Relaxed crystal structures

NdThPd6 (P4/mmm), relaxed in r2SCAN:
{"group": "P4/mmm", "cell": {"a": 4.177, "c": 8.348}, "sites": [["Nd", "1a", 0, 0, 0], ["Th", "1b", 0, 0, 0.5], ["Pd", "1c", 0.5, 0.5, 0], ["Pd", "1d", 0.5, 0.5, 0.5], ["Pd", "4i", 0, 0.5, 0.2539]]}

Th3Pd12Hg (P4/mmm), relaxed in r2SCAN:
{"group": "P4/mmm", "cell": {"a": 4.173, "c": 16.421}, "sites": [["Th", "1a", 0, 0, 0], ["Th", "2g", 0, 0, 0.2608], ["Pd", "1c", 0.5, 0.5, 0], ["Pd", "1d", 0.5, 0.5, 0.5], ["Pd", "2h", 0.5, 0.5, 0.2517], ["Pd", "4i", 0, 0.5, 0.1264], ["Pd", "4i", 0, 0.5, 0.3788], ["Hg", "1b", 0, 0, 0.5]]}

Th3Pd12Hg (Im-3m), relaxed in r2SCAN:
{"group": "Im-3m", "cell": {"a": 8.292}, "sites": [["Hg", "2a", 0, 0, 0], ["Th", "6b", 0, 0.5, 0.5], ["Pd", "24h", 0, 0.2492, 0.2492]]}

Th4Pd15Tl (P4/mmm), relaxed in r2SCAN:
{"group": "P4/mmm", "cell": {"a": 4.178, "c": 20.703}, "sites": [["Th", "2g", 0, 0, 0.1923], ["Th", "2g", 0, 0, 0.3974], ["Pd", "1c", 0.5, 0.5, 0], ["Pd", "2e", 0, 0.5, 0.5], ["Pd", "2h", 0.5, 0.5, 0.198], ["Pd", "2h", 0.5, 0.5, 0.3997], ["Pd", "4i", 0, 0.5, 0.0976], ["Pd", "4i", 0, 0.5, 0.2981], ["Tl", "1a", 0, 0, 0]]}

YThPd2 (Amm2), relaxed in r2SCAN:
{"group": "Amm2", "cell": {"a": 4.557, "b": 3.79, "c": 10.853}, "sites": [["Y", "2a", 0, 0, 0], ["Th", "2b", 0.5, 0, 0.2733], ["Pd", "2a", 0, 0, 0.7266], ["Pd", "2b", 0.5, 0, 0.5494]]}

YThPd2 (Pmc21), relaxed in r2SCAN:
{"group": "Pmc2_1", "cell": {"a": 4.623, "b": 5.645, "c": 7.162}, "sites": [["Y", "2a", 0, 0.8945, 0.18], ["Th", "2b", 0.5, 0.6067, 0.8123], ["Pd", "2a", 0, 0.4004, 0.0391], ["Pd", "2b", 0.5, 0.0945, 0.9527]]}

Th4Pd15Tl (P4/m), relaxed in r2SCAN:
{"group": "P4/m", "cell": {"a": 9.301, "c": 4.173}, "sites": [["Tl", "1a", 0, 0, 0], ["Th", "4j", 0.3951, 0.8022, 0], ["Pd", "1c", 0.5, 0.5, 0], ["Pd", "4j", 0.3012, 0.1001, 0], ["Pd", "2f", 0, 0.5, 0.5], ["Pd", "4k", 0.2, 0.8997, 0.5], ["Pd", "4k", 0.4018, 0.2987, 0.5]]}
